Relaxed surfaces of Ag2HgSnTe2Se2 (C2)

Miller indices refer to the conventional cell with roughly a = 14.0 Å, b = 6.3 Å, c = 6.3 Å, beta = 116.1°. A slab's termination, or an adsorbate's site, needn't be the most stable one. Unless it was free, the lattice is the bulk crystal's, which may come from another functional.

A (100) slab (6 Ag, 3 Hg, 6 Se, 3 Sn and 6 Te atoms), relaxed in r2SCAN+rVV10:
24
Lattice="6.2094 0 0 0 6.1884 0 0 0 33.1871" pbc="T T F"
Ag 0.134 6.139 8.514
Te 4.571 1.857 8.553
Se 1.771 4.32 8.777
Hg 3.256 6.173 10.217
Sn 0.136 3.107 10.342
Se 1.451 1.444 11.787
Te 4.718 4.59 12.05
Ag 2.928 2.9 13.337
Ag 6.056 0.311 13.562
Te 1.614 4.826 14.875
Se 4.552 1.724 15.098
Sn 3.247 0.1 16.594
Hg 0.125 3.194 16.594
Se 4.552 4.665 18.089
Te 1.614 1.563 18.312
Ag 6.056 6.078 19.625
Ag 2.928 3.489 19.85
Te 4.718 1.798 21.137
Se 1.451 4.944 21.4
Sn 0.136 3.282 22.845
Hg 3.256 0.216 22.97
Se 1.771 2.069 24.411
Te 4.571 4.532 24.634
Ag 0.134 0.25 24.673

A (100) slab (6 Ag, 3 Hg, 6 Se, 3 Sn and 6 Te atoms), relaxed in r2SCAN+rVV10 with the first 12 atoms held:
24
Lattice="6.2094 0 0 0 6.1884 0 0 0 31.7389" pbc="T T F"
Hg 0.189 2.994 11.981
Sn 3.3 6.088 11.981
Se 4.639 4.497 13.479
Te 1.62 1.315 13.697
Ag 2.946 3.282 15.096
Ag 6.051 5.901 15.145
Te 4.725 1.679 16.544
Se 1.534 4.685 16.762
Hg 3.294 0 18.26
Sn 0.196 3.094 18.26
Se 1.534 1.503 19.758
Te 4.725 4.51 19.976
Te 5.354 3.812 7.428
Se 0.925 2.02 7.573
Ag 3.157 2.8 8.712
Ag 6.118 6.107 8.771
Te 1.718 4.615 10.257
Se 4.668 1.4 10.459
Ag 0.082 0.07 21.449
Ag 2.987 2.825 21.403
Se 4.721 1.554 22.956
Te 1.99 4.876 22.982
Hg 5.624 3.95 23.738
Sn 3.909 6.008 24.76

A (100) slab (6 Ag, 3 Hg, 6 Se, 3 Sn and 6 Te atoms), relaxed in r2SCAN+rVV10 with the first 12 atoms held:
24
Lattice="6.2094 0 0 0 6.1884 0 0 0 31.7389" pbc="T T F"
Hg 0.189 2.994 11.981
Sn 3.3 6.088 11.981
Se 4.639 4.497 13.479
Te 1.62 1.315 13.697
Ag 2.946 3.282 15.096
Ag 6.051 5.901 15.145
Te 4.725 1.679 16.544
Se 1.534 4.685 16.762
Hg 3.294 0 18.26
Sn 0.196 3.094 18.26
Se 1.534 1.503 19.758
Te 4.725 4.51 19.976
Te 5.331 3.774 7.4
Se 0.914 1.992 7.543
Ag 3.133 2.757 8.749
Ag 6.09 6.067 8.757
Te 1.713 4.613 10.261
Se 4.683 1.391 10.449
Ag 2.757 3.046 21.401
Ag 0.288 6.045 21.513
Se 4.739 1.595 22.617
Te 1.87 4.709 23.396
Hg 5.161 4.052 23.581
Sn 3.904 0.198 24.675
